Relaxed surfaces of PtIr2W8C7 (P-6m2)

Miller indices refer to the conventional cell with roughly a = 2.9 Å, c = 28.7 Å. A slab's termination, or an adsorbate's site, needn't be the most stable one. Unless it was free, the lattice is the bulk crystal's, which may come from another functional.

A (0001) slab with Pt beyond the crystal's formula (C7Ir2Pt2W8), relaxed in r2SCAN:
19
Lattice="2.8831 0 0 -1.4415 2.4968 0 0 0 43.4644" pbc="T T F"
Pt 1.442 0.832 7.389
Ir 0 1.665 9.702
W 0 0 11.786
C 0 1.665 13.197
W 0 0 14.616
C 0 1.665 16.041
W 0 0 17.464
C 0 1.665 18.887
W 0 0 20.309
C 0 1.665 21.732
W 0 0 23.155
C 0 1.665 24.577
W 0 0 26.001
C 0 1.665 27.423
W 0 0 28.849
C 0 1.665 30.267
W 0 0 31.678
Ir 0 1.665 33.762
Pt 1.442 0.832 36.075
